Relaxed structures: Cmcm V2B3(111) on P-3m1 SnSe2(0001)

3 cells of V2B3(111) on 10 of SnSe2(0001), with [11-2] along [5-4-10]; the film is strained by +4.6% and +3.9% in the plane and −1.2% along its normal. The learned potential PET-MAD placed the film on the substrate, for up to three pairs of terminations. DFT then relaxed up to 6 Å on each side of the interface, with the rest of the substrate held and the rest of the film rigid, and the same atoms of each slab alone.

The interface (90 B, 80 Se, 40 Sn and 60 V atoms), relaxed in r2SCAN+rVV10:
270
Lattice="-1.9172 9.9623 0 -11.5035 -6.6416 0 0 0 48" pbc="T T F"
Se -9.579 -5.529 6.946
Se -11.496 -2.209 6.946
Se -7.662 -2.209 6.946
Se -3.827 -2.209 6.946
Se -9.579 1.112 6.946
Se -5.744 1.112 6.946
Se -1.91 1.112 6.946
Se -7.662 4.433 6.946
Se -3.827 4.433 6.946
Se -1.91 7.754 6.946
Sn -9.578 -3.318 8.514
Sn -11.496 0.003 8.514
Sn -7.661 0.003 8.514
Sn -3.827 0.003 8.514
Sn -13.413 3.324 8.514
Sn -9.578 3.324 8.514
Sn -5.744 3.324 8.514
Sn -1.909 3.324 8.514
Sn -7.661 6.645 8.514
Sn -3.827 6.645 8.514
Se -11.499 -4.425 10.087
Se -7.664 -4.425 10.087
Se -9.581 -1.104 10.087
Se -5.747 -1.104 10.087
Se -1.912 -1.104 10.087
Se -11.499 2.217 10.087
Se -7.664 2.217 10.087
Se -3.83 2.217 10.087
Se -5.747 5.537 10.087
Se -1.912 5.537 10.087
Se -9.586 -5.535 13.12
Se -11.504 -2.214 13.12
Se -7.669 -2.214 13.12
Se -3.835 -2.214 13.12
Se -9.586 1.107 13.12
Se -5.752 1.107 13.12
Se -1.917 1.107 13.12
Se -7.669 4.428 13.12
Se -3.834 4.428 13.12
Se -1.917 7.749 13.12
Sn -9.586 -3.321 14.696
Sn -5.752 -3.321 14.696
Sn -11.504 0 14.696
Sn -7.669 0 14.696
Sn -3.834 0 14.696
Sn 0 0 14.696
Sn -9.586 3.321 14.696
Sn -5.752 3.321 14.696
Sn -1.917 3.321 14.696
Sn -3.834 6.642 14.696
Se -11.504 -4.428 16.271
Se -7.669 -4.428 16.271
Se -9.586 -1.107 16.271
Se -5.752 -1.107 16.271
Se -1.917 -1.107 16.271
Se -11.504 2.214 16.271
Se -7.669 2.214 16.271
Se -3.834 2.214 16.271
Se -5.752 5.535 16.271
Se -1.917 5.535 16.271
Se -9.586 -5.535 19.341
Se -11.504 -2.214 19.341
Se -7.669 -2.214 19.341
Se -3.835 -2.214 19.341
Se -9.586 1.107 19.341
Se -5.752 1.107 19.341
Se -1.917 1.107 19.341
Se -7.669 4.428 19.341
Se -3.834 4.428 19.341
Se -1.917 7.749 19.341
Sn -9.586 -3.321 20.916
Sn -5.752 -3.321 20.916
Sn -11.504 0 20.916
Sn -7.669 0 20.916
Sn -3.834 0 20.916
Sn 0 0 20.916
Sn -9.586 3.321 20.916
Sn -5.752 3.321 20.916
Sn -1.917 3.321 20.916
Sn -3.834 6.642 20.916
Se -11.504 -4.428 22.492
Se -7.669 -4.428 22.492
Se -9.586 -1.107 22.492
Se -5.752 -1.107 22.492
Se -1.917 -1.107 22.492
Se -11.504 2.214 22.492
Se -7.669 2.214 22.492
Se -3.834 2.214 22.492
Se -5.752 5.535 22.492
Se -1.917 5.535 22.492
Se -3.931 -2.173 25.168
Se -11.631 -2.042 25.182
Se -2.004 1.211 25.307
Se -4.032 4.385 25.293
Se -7.868 -2.089 25.392
Se -2.057 7.758 25.379
Se -9.686 -5.432 25.712
Se -5.928 1.187 25.676
Se -9.797 1.306 25.697
Se -7.764 4.513 26.067
Sn -1.972 3.473 26.788
Sn -4.053 6.61 26.811
Sn -9.857 -3.014 26.934
Sn -3.831 -0.05 26.864
Sn -5.829 -2.875 26.977
Sn -0.279 -0.034 26.976
Sn -11.777 -0.02 27.065
Sn -7.892 0.025 27.154
Sn -9.819 3.406 27.267
Sn -5.573 3.353 27.278
Se -7.96 -3.213 29.485
Se -10.269 2.296 29.497
Se -10.853 -5.02 29.663
Se -5.859 -0.295 29.822
Se -2.766 1.694 29.789
Se -3.343 8.383 29.848
Se -6.826 6.166 29.897
Se -9.795 -0.625 30.367
Se -6.673 3.107 30.641
Se -2.816 5.333 30.605
B -6.65 -3.662 31.123
B -2.829 -1.446 31.267
V -1.21 0.333 31.344
B -10.461 -5.909 31.375
V -9.027 -4.215 31.353
V -5.002 -1.935 31.443
V -7.759 -1.589 31.449
V -11.68 -3.818 31.613
B -10.152 -2.152 31.586
V -4.041 0.569 31.551
B -6.255 0.144 31.701
B -2.43 2.327 31.654
B -8.195 3.271 31.895
B -4.298 5.476 31.92
B -11.898 1.11 32.059
B -12.768 2.563 32.119
V -10.48 2.998 32.109
B -9 4.81 32.091
V -6.544 5.192 32.126
V -2.715 7.423 32.116
B -5.081 7.028 32.196
B -11.499 -1.906 32.675
B -7.65 0.342 32.675
B -3.818 2.531 32.699
B -12.316 -0.345 32.84
V -10.011 -0.031 32.81
B -8.553 1.849 32.82
V -6.138 2.141 32.865
B -4.662 4.067 32.875
V -2.283 4.372 32.853
B -10.287 4.999 33.328
B -2.632 9.443 33.322
V -10.676 -5.432 33.44
V -6.79 -3.259 33.353
V -2.954 -1.025 33.43
B -6.424 7.204 33.358
V -9.571 -2.88 33.567
B -8.024 -1.168 33.609
V -5.744 -0.695 33.614
V -1.926 1.53 33.6
B -11.844 -3.349 33.697
B -4.181 1.05 33.677
B -9.831 1.988 34.017
B -5.968 4.188 34.05
B -2.131 6.407 34.041
V -8.353 3.88 34.134
V -12.18 1.666 34.188
V -4.499 6.072 34.178
B -10.706 3.525 34.263
B -6.861 5.725 34.264
B -3.019 7.95 34.257
B -9.371 -0.982 34.771
B -5.527 1.212 34.814
B -1.697 3.433 34.815
V -11.73 -1.319 34.892
V -7.904 0.892 34.873
V -4.056 3.099 34.889
B -10.254 0.564 34.978
B -6.423 2.756 34.976
B -2.58 4.98 34.978
B -12.041 3.707 35.431
B -8.216 5.916 35.407
B -4.372 8.128 35.42
V -8.562 -4.542 35.493
V -4.733 -2.338 35.504
V -0.894 -0.114 35.503
V -7.499 -1.973 35.641
V -11.327 -4.191 35.665
B -9.753 -2.471 35.728
B -5.921 -0.263 35.747
V -3.661 0.233 35.669
B -2.083 1.954 35.746
B -11.565 0.676 36.136
B -7.73 2.89 36.136
B -3.896 5.104 36.136
V -10.086 2.553 36.232
V -6.252 4.766 36.232
V -2.417 6.98 36.232
B -12.449 2.216 36.331
B -8.615 4.43 36.331
B -4.78 6.644 36.331
B -11.106 -2.29 36.863
B -7.271 -0.077 36.863
B -3.437 2.137 36.863
V -9.644 -0.407 36.954
V -5.809 1.807 36.954
V -1.975 4.021 36.954
B -11.988 -0.749 37.051
B -8.153 1.465 37.051
B -4.319 3.679 37.051
B -9.947 4.608 37.492
B -6.112 6.822 37.492
B -2.278 9.036 37.492
V -10.304 -5.851 37.589
V -6.469 -3.638 37.589
V -2.635 -1.424 37.589
B -11.497 -3.761 37.808
V -9.232 -3.278 37.751
B -7.662 -1.547 37.808
V -5.398 -1.064 37.751
B -3.828 0.667 37.808
V -1.563 1.15 37.751
B -9.467 1.598 38.195
B -5.633 3.812 38.195
B -1.798 6.025 38.195
V -11.813 1.242 38.275
V -7.979 3.456 38.275
V -4.144 5.67 38.275
B -10.353 3.136 38.425
B -6.518 5.35 38.425
B -2.684 7.564 38.425
B -9.028 -1.382 38.934
B -5.194 0.832 38.934
B -1.359 3.045 38.934
V -11.382 -1.692 38.976
V -7.548 0.522 38.976
V -3.713 2.736 38.976
B -9.91 0.165 39.123
B -6.076 2.379 39.123
B -2.241 4.593 39.123
V -10.066 5.009 39.606
V -6.232 7.223 39.606
V -2.397 9.437 39.606
B -11.664 3.307 39.705
B -7.829 5.521 39.705
B -3.995 7.735 39.705
V -10.987 -4.494 39.774
V -7.152 -2.28 39.774
V -3.318 -0.066 39.774
B -9.384 -2.858 40.025
B -5.55 -0.644 40.025
B -1.715 1.57 40.025
V -9.642 2.118 40.27
V -5.807 4.332 40.27
V -1.972 6.546 40.27
B -12.114 1.791 40.427
B -8.279 4.004 40.427
B -4.445 6.218 40.427
B -11.203 0.342 40.474
B -7.369 2.556 40.474
B -3.534 4.77 40.474
V -9.25 -0.714 40.942
V -5.415 1.5 40.942
V -1.581 3.714 40.942
B -10.838 -2.614 40.958
B -7.003 -0.4 40.958
B -3.169 1.814 40.958
B -11.667 -1.178 41.147
B -7.833 1.036 41.147
B -3.998 3.25 41.147

The strained slab of Cmcm V2B3(111) alone (90 B and 60 V atoms), relaxed in r2SCAN+rVV10:
150
Lattice="-1.9172 9.9623 0 -11.5035 -6.6416 0 0 0 23.04" pbc="T T F"
B -10.552 -5.732 6.606
B -6.717 -3.519 6.606
B -2.883 -1.305 6.606
V -8.994 -4.108 6.748
V -5.16 -1.894 6.748
V -1.325 0.32 6.748
V -11.695 -3.866 6.889
B -10.074 -2.18 6.879
V -7.86 -1.652 6.889
B -6.24 0.034 6.879
V -4.026 0.562 6.889
B -2.405 2.248 6.879
B -11.939 1.17 7.32
B -12.829 2.633 7.298
B -8.104 3.384 7.32
B -8.995 4.846 7.298
B -4.27 5.598 7.319
B -5.16 7.06 7.298
V -10.529 3.071 7.475
V -6.694 5.284 7.475
V -2.86 7.498 7.475
B -11.531 -1.871 7.833
B -7.697 0.343 7.833
B -3.862 2.557 7.833
B -12.404 -0.326 8.01
B -8.57 1.888 8.01
B -4.735 4.102 8.01
V -10.059 -0.01 8.114
V -6.224 2.204 8.114
V -2.39 4.418 8.114
B -10.326 5.032 8.648
B -6.491 7.246 8.648
B -2.657 9.46 8.648
V -10.705 -5.409 8.749
V -6.871 -3.195 8.749
V -3.036 -0.981 8.749
B -11.905 -3.317 8.947
V -9.63 -2.878 8.897
B -8.07 -1.103 8.947
V -5.796 -0.665 8.897
B -4.235 1.111 8.947
V -1.961 1.549 8.897
B -9.86 2.021 9.3
B -6.025 4.235 9.299
B -2.191 6.449 9.299
V -12.242 1.696 9.478
V -8.407 3.91 9.478
V -4.573 6.124 9.478
B -10.75 3.556 9.565
B -6.915 5.77 9.565
B -3.081 7.984 9.565
B -9.432 -0.948 10.066
B -5.597 1.265 10.066
B -1.763 3.479 10.066
V -11.787 -1.292 10.153
B -10.316 0.588 10.239
V -7.952 0.922 10.153
B -6.481 2.801 10.239
V -4.117 3.135 10.153
B -2.647 5.015 10.239
B -12.089 3.738 10.729
B -8.254 5.952 10.729
B -4.42 8.166 10.729
V -8.621 -4.508 10.806
V -4.786 -2.295 10.806
V -0.952 -0.081 10.806
V -11.386 -4.159 10.955
B -9.809 -2.427 11.032
V -7.552 -1.945 10.955
B -5.974 -0.213 11.032
V -3.717 0.269 10.955
B -2.14 2.001 11.032
B -11.617 0.711 11.425
B -7.783 2.925 11.425
B -3.948 5.138 11.425
V -10.139 2.587 11.521
V -6.304 4.801 11.521
V -2.47 7.015 11.521
B -12.502 2.251 11.619
B -8.668 4.465 11.619
B -4.833 6.679 11.619
B -11.159 -2.256 12.152
V -9.697 -0.373 12.243
B -7.324 -0.042 12.152
V -5.862 1.841 12.243
B -3.49 2.172 12.152
V -2.028 4.055 12.243
B -12.041 -0.715 12.34
B -8.206 1.499 12.34
B -4.372 3.713 12.34
B -10 4.643 12.781
B -6.165 6.857 12.781
B -2.331 9.07 12.781
V -10.356 -5.817 12.878
V -6.522 -3.603 12.878
V -2.687 -1.389 12.878
V -9.285 -3.244 13.04
V -5.451 -1.03 13.04
V -1.616 1.184 13.04
B -11.55 -3.726 13.096
B -7.715 -1.512 13.096
B -3.88 0.702 13.096
B -9.52 1.632 13.484
B -5.686 3.846 13.484
B -1.851 6.06 13.484
V -11.866 1.277 13.563
V -8.031 3.491 13.563
V -4.197 5.704 13.563
B -10.405 3.171 13.714
B -6.571 5.384 13.714
B -2.736 7.598 13.714
B -9.081 -1.348 14.223
B -5.247 0.866 14.223
B -1.412 3.08 14.223
V -11.435 -1.657 14.265
V -7.601 0.557 14.265
V -3.766 2.77 14.265
B -9.963 0.2 14.411
B -6.128 2.414 14.411
B -2.294 4.627 14.411
V -10.119 5.043 14.894
V -6.285 7.257 14.894
V -2.45 9.471 14.894
B -11.717 3.341 14.994
B -7.882 5.555 14.994
B -4.048 7.769 14.994
V -11.04 -4.46 15.063
V -7.205 -2.246 15.063
V -3.371 -0.032 15.063
B -9.437 -2.824 15.314
B -5.602 -0.61 15.314
B -1.768 1.604 15.314
V -9.694 2.152 15.559
V -5.86 4.366 15.559
V -2.025 6.58 15.559
B -12.167 1.825 15.716
B -8.332 4.039 15.716
B -4.498 6.253 15.716
B -11.256 0.376 15.763
B -7.422 2.59 15.763
B -3.587 4.804 15.763
B -10.89 -2.58 16.247
V -9.303 -0.679 16.23
B -7.056 -0.366 16.247
V -5.468 1.534 16.23
B -3.221 1.848 16.247
V -1.634 3.748 16.23
B -11.72 -1.144 16.436
B -7.886 1.07 16.436
B -4.051 3.284 16.436

The interface (90 B, 80 Se, 40 Sn and 60 V atoms), relaxed in r2SCAN+rVV10:
270
Lattice="-1.9172 9.9623 0 -11.5035 -6.6416 0 0 0 48" pbc="T T F"
Se -9.579 -5.529 7.003
Se -11.496 -2.209 7.003
Se -7.662 -2.209 7.003
Se -3.827 -2.209 7.003
Se -9.579 1.112 7.003
Se -5.744 1.112 7.003
Se -1.91 1.112 7.003
Se -7.662 4.433 7.003
Se -3.827 4.433 7.003
Se -1.91 7.754 7.003
Sn -9.578 -3.318 8.571
Sn -11.496 0.003 8.571
Sn -7.661 0.003 8.571
Sn -3.827 0.003 8.571
Sn -13.413 3.324 8.571
Sn -9.578 3.324 8.571
Sn -5.744 3.324 8.571
Sn -1.909 3.324 8.571
Sn -7.661 6.645 8.571
Sn -3.827 6.645 8.571
Se -11.499 -4.425 10.145
Se -7.664 -4.425 10.145
Se -9.581 -1.104 10.145
Se -5.747 -1.104 10.145
Se -1.912 -1.104 10.145
Se -11.499 2.217 10.145
Se -7.664 2.217 10.145
Se -3.83 2.217 10.145
Se -5.747 5.537 10.145
Se -1.912 5.537 10.145
Se -9.586 -5.535 13.178
Se -11.504 -2.214 13.178
Se -7.669 -2.214 13.178
Se -3.835 -2.214 13.178
Se -9.586 1.107 13.178
Se -5.752 1.107 13.178
Se -1.917 1.107 13.178
Se -7.669 4.428 13.178
Se -3.834 4.428 13.178
Se -1.917 7.749 13.178
Sn -9.586 -3.321 14.753
Sn -5.752 -3.321 14.753
Sn -11.504 0 14.753
Sn -7.669 0 14.753
Sn -3.834 0 14.753
Sn 0 0 14.753
Sn -9.586 3.321 14.753
Sn -5.752 3.321 14.753
Sn -1.917 3.321 14.753
Sn -3.834 6.642 14.753
Se -11.504 -4.428 16.329
Se -7.669 -4.428 16.329
Se -9.586 -1.107 16.329
Se -5.752 -1.107 16.329
Se -1.917 -1.107 16.329
Se -11.504 2.214 16.329
Se -7.669 2.214 16.329
Se -3.834 2.214 16.329
Se -5.752 5.535 16.329
Se -1.917 5.535 16.329
Se -9.586 -5.535 19.398
Se -11.504 -2.214 19.398
Se -7.669 -2.214 19.398
Se -3.835 -2.214 19.398
Se -9.586 1.107 19.398
Se -5.752 1.107 19.398
Se -1.917 1.107 19.398
Se -7.669 4.428 19.398
Se -3.834 4.428 19.398
Se -1.917 7.749 19.398
Sn -9.586 -3.321 20.974
Sn -5.752 -3.321 20.974
Sn -11.504 0 20.974
Sn -7.669 0 20.974
Sn -3.834 0 20.974
Sn 0 0 20.974
Sn -9.586 3.321 20.974
Sn -5.752 3.321 20.974
Sn -1.917 3.321 20.974
Sn -3.834 6.642 20.974
Se -11.504 -4.428 22.549
Se -7.669 -4.428 22.549
Se -9.586 -1.107 22.549
Se -5.752 -1.107 22.549
Se -1.917 -1.107 22.549
Se -11.504 2.214 22.549
Se -7.669 2.214 22.549
Se -3.834 2.214 22.549
Se -5.752 5.535 22.549
Se -1.917 5.535 22.549
Se -3.842 -2.214 25.294
Se -9.553 -5.488 25.415
Se -7.699 -2.168 25.384
Se -5.743 1.119 25.381
Se -1.881 1.108 25.389
Se -7.681 4.376 25.451
Se -3.764 4.536 25.773
Se -11.55 -2.168 25.923
Se -1.812 7.783 25.914
Se -9.62 1.055 25.954
Sn -5.731 -3.285 26.872
Sn -3.799 -0.036 26.88
Sn -5.767 3.266 27.002
Sn -11.475 -6.382 27.072
Sn -9.419 -3.351 27.095
Sn -7.439 -0.107 27.105
Sn -9.613 3.488 27.11
Sn -1.998 3.151 27.334
Sn -3.991 6.82 27.255
Sn -11.538 -0.077 27.508
Se -2.007 5.619 29.075
Se -9.894 -0.498 29.687
Se -7.62 2.277 29.701
Se -5.718 5.251 29.845
Se -7.877 -4.292 30.138
Se -4.862 -1.859 30.229
Se -11.377 2.725 30.191
Se -1.45 -0.214 30.273
Se -4.006 2.348 30.302
Se -10.99 -3.611 30.463
B -4.28 5.404 31.212
B -11.162 -0.533 31.327
B -12.142 0.926 31.323
V -9.635 1.34 31.44
B -8.246 3.18 31.396
B -3.437 3.898 31.408
V -2.031 5.764 31.441
V -5.983 3.42 31.48
B -7.391 1.565 31.599
B -9.322 -3.753 31.687
V -11.076 -5.57 31.927
V -7.006 -3.146 31.987
B -5.602 -1.456 31.988
V -3.279 -1.033 32.005
B -1.809 0.694 31.995
V -10.113 4.097 32.104
V -6.248 6.355 32.09
B -7.847 4.625 32.207
B -3.962 6.822 32.15
V -2.451 8.528 32.228
B -11.738 2.361 32.297
B -9.839 -0.715 32.537
B -2.163 3.737 32.532
B -6.03 1.448 32.593
V -11.357 -2.536 32.682
B -8.93 -2.229 32.68
V -7.501 -0.368 32.796
B -5.121 -0.013 32.816
V -3.7 1.845 32.758
B -1.355 2.181 32.766
B -6.483 4.467 33.349
B -10.334 2.238 33.376
B -2.673 6.664 33.382
V -11.806 0.384 33.478
B -9.451 0.698 33.542
V -7.979 2.596 33.514
V -4.125 4.822 33.454
B -5.612 2.913 33.556
B -1.771 5.131 33.552
B -11.473 -4.652 33.893
V -9.208 -4.142 33.94
B -7.658 -2.443 33.957
B -3.8 -0.214 33.98
V -5.355 -1.928 34.072
V -1.536 0.264 34.072
V -12.193 3.232 34.21
V -8.35 5.458 34.182
V -4.531 7.653 34.196
B -9.93 3.748 34.274
B -6.082 5.946 34.27
B -2.268 8.136 34.321
B -11.956 -1.62 34.681
V -9.608 -1.298 34.746
B -8.122 0.587 34.683
B -4.279 2.807 34.677
B -11.062 -3.165 34.834
V -5.734 0.924 34.789
V -1.917 3.143 34.765
B -7.237 -0.951 34.88
B -3.393 1.261 34.896
B -12.41 1.331 35.449
B -8.582 3.558 35.441
B -4.742 5.761 35.438
V -10.053 1.679 35.545
V -6.227 3.887 35.54
V -2.383 6.094 35.543
B -11.538 -0.198 35.636
B -7.703 2.022 35.634
B -3.865 4.237 35.622
B -9.723 -3.355 36.003
B -5.898 -1.136 36.045
B -2.052 1.085 36.043
V -11.283 -5.051 36.092
V -7.467 -2.852 36.108
V -3.619 -0.635 36.125
V -10.438 4.536 36.284
V -6.603 6.75 36.284
V -2.769 8.964 36.284
B -12.007 2.821 36.361
B -8.172 5.035 36.361
B -4.338 7.249 36.361
V -11.689 -2.188 36.84
B -10.211 -0.318 36.751
V -7.854 0.026 36.84
B -6.377 1.896 36.751
V -4.02 2.24 36.84
B -2.542 4.109 36.751
B -9.329 -1.863 36.944
B -5.494 0.351 36.944
B -1.66 2.565 36.944
B -10.675 2.636 37.522
B -6.84 4.85 37.522
B -3.006 7.063 37.522
V -12.144 0.772 37.619
V -8.309 2.986 37.619
V -4.475 5.2 37.619
B -9.799 1.106 37.709
B -5.965 3.32 37.709
B -2.13 5.534 37.709
B -11.822 -4.249 38.098
B -7.987 -2.035 38.098
B -4.153 0.179 38.098
V -9.541 -3.77 38.198
V -5.707 -1.556 38.198
V -1.872 0.657 38.198
V -12.546 3.631 38.335
V -8.711 5.844 38.335
V -4.877 8.058 38.335
B -10.253 4.098 38.446
B -6.418 6.312 38.446
B -2.584 8.525 38.446
B -12.295 -1.21 38.827
B -8.461 1.004 38.827
B -4.626 3.218 38.827
V -9.951 -0.899 38.865
V -6.117 1.315 38.865
V -2.282 3.529 38.865
B -11.406 -2.767 39.014
B -7.572 -0.553 39.014
B -3.737 1.661 39.014
B -12.791 1.755 39.738
V -10.42 2.023 39.659
B -8.957 3.969 39.738
V -6.586 4.237 39.659
B -5.122 6.183 39.738
V -2.751 6.451 39.659
B -11.924 0.213 39.946
B -8.09 2.427 39.946
B -4.255 4.641 39.946
V -11.67 -4.655 40.208
V -7.835 -2.441 40.208
V -4.001 -0.227 40.208
V -8.936 -5.021 40.317
B -10.086 -2.95 40.317
V -5.101 -2.807 40.317
B -6.251 -0.736 40.317
V -1.267 -0.593 40.317
B -2.417 1.478 40.317
B -12.444 3.33 40.478
B -8.609 5.544 40.478
B -4.775 7.758 40.478
V -12.075 -1.862 40.828
V -8.24 0.351 40.828
V -4.406 2.565 40.828
B -10.487 0.022 40.861
B -6.653 2.236 40.861
B -2.818 4.449 40.861
B -9.652 -1.416 41.029
B -5.818 0.798 41.029
B -1.983 3.012 41.029

The strained slab of Cmcm V2B3(111) alone (90 B and 60 V atoms), relaxed in r2SCAN+rVV10:
150
Lattice="-1.9172 9.9623 0 -11.5035 -6.6416 0 0 0 23.04" pbc="T T F"
B -12.098 0.888 6.673
B -8.264 3.102 6.673
B -4.429 5.316 6.673
B -11.275 -0.548 6.837
B -7.44 1.665 6.837
B -3.606 3.879 6.837
V -9.707 1.32 6.878
V -5.872 3.534 6.878
V -2.038 5.747 6.878
B -9.315 -3.871 7.249
B -5.481 -1.657 7.249
B -1.646 0.556 7.249
V -10.895 -5.486 7.401
V -7.06 -3.272 7.401
V -3.226 -1.058 7.401
B -11.679 2.422 7.372
B -7.844 4.636 7.372
B -4.01 6.85 7.372
V -10.095 4.112 7.503
V -6.261 6.326 7.503
V -2.426 8.54 7.503
B -9.835 -0.759 7.737
B -6 1.455 7.737
B -2.166 3.669 7.737
V -11.339 -2.584 8.036
B -8.956 -2.286 7.958
V -7.504 -0.37 8.037
B -5.122 -0.072 7.958
V -3.67 1.844 8.036
B -1.287 2.142 7.958
B -10.353 2.241 8.697
B -6.519 4.455 8.697
B -2.684 6.668 8.697
V -11.82 0.376 8.85
V -7.985 2.589 8.85
V -4.151 4.803 8.85
B -9.469 0.676 8.879
B -5.635 2.89 8.879
B -1.8 5.104 8.879
B -11.501 -4.637 9.273
B -7.666 -2.423 9.273
B -3.832 -0.209 9.273
V -9.203 -4.164 9.387
V -5.368 -1.95 9.387
V -1.534 0.264 9.387
V -12.197 3.231 9.513
V -8.362 5.444 9.513
V -4.528 7.658 9.513
B -9.928 3.717 9.626
B -6.093 5.931 9.626
B -2.259 8.145 9.626
B -11.953 -1.635 9.994
B -8.119 0.578 9.994
B -4.284 2.792 9.994
V -9.587 -1.3 10.082
V -5.753 0.914 10.082
V -1.918 3.128 10.082
B -11.07 -3.167 10.183
B -7.235 -0.954 10.183
B -3.401 1.26 10.183
B -12.422 1.325 10.785
B -8.587 3.539 10.785
B -4.753 5.753 10.785
V -10.06 1.661 10.866
V -6.226 3.875 10.866
V -2.391 6.088 10.866
B -11.542 -0.208 10.963
B -7.708 2.006 10.963
B -3.873 4.22 10.963
V -11.293 -5.068 11.446
B -9.738 -3.351 11.362
V -7.459 -2.854 11.446
B -5.904 -1.137 11.362
V -3.624 -0.641 11.446
B -2.069 1.076 11.362
V -10.447 4.529 11.612
V -6.612 6.743 11.612
V -2.778 8.956 11.612
B -12.015 2.814 11.689
B -8.181 5.028 11.689
B -4.346 7.242 11.689
B -10.22 -0.326 12.079
B -6.386 1.888 12.079
B -2.551 4.102 12.079
V -11.697 -2.195 12.168
V -7.863 0.019 12.168
V -4.028 2.233 12.168
B -9.337 -1.87 12.271
B -5.503 0.344 12.271
B -1.668 2.558 12.271
B -10.683 2.628 12.85
B -6.849 4.842 12.85
B -3.014 7.056 12.85
V -12.153 0.765 12.947
V -8.318 2.978 12.947
V -4.484 5.192 12.947
B -9.808 1.099 13.037
B -5.973 3.313 13.037
B -2.139 5.526 13.037
B -11.831 -4.256 13.425
B -7.996 -2.042 13.425
B -4.162 0.172 13.425
V -9.55 -3.778 13.526
V -5.716 -1.564 13.526
V -1.881 0.65 13.526
V -12.554 3.623 13.663
V -8.72 5.837 13.663
V -4.885 8.051 13.663
B -10.262 4.09 13.774
B -6.427 6.304 13.774
B -2.593 8.518 13.774
B -12.304 -1.217 14.155
V -9.96 -0.906 14.193
B -8.469 0.997 14.155
V -6.125 1.308 14.193
B -4.635 3.21 14.155
V -2.291 3.522 14.193
B -11.415 -2.774 14.341
B -7.58 -0.56 14.341
B -3.746 1.654 14.341
V -10.429 2.016 14.987
V -6.595 4.23 14.987
V -2.76 6.444 14.987
B -12.8 1.748 15.066
B -8.965 3.962 15.066
B -5.131 6.176 15.066
B -11.933 0.206 15.274
B -8.098 2.42 15.274
B -4.264 4.634 15.274
V -11.678 -4.662 15.536
V -7.844 -2.449 15.536
V -4.009 -0.235 15.536
V -8.945 -5.028 15.645
B -10.095 -2.957 15.645
V -5.11 -2.815 15.645
B -6.26 -0.744 15.645
V -1.276 -0.601 15.645
B -2.425 1.47 15.645
B -12.453 3.323 15.806
B -8.618 5.537 15.806
B -4.784 7.751 15.806
V -12.083 -1.87 16.156
B -10.496 0.014 16.189
V -8.249 0.344 16.156
B -6.662 2.228 16.189
V -4.414 2.558 16.156
B -2.827 4.442 16.189
B -9.661 -1.423 16.357
B -5.827 0.791 16.357
B -1.992 3.005 16.357
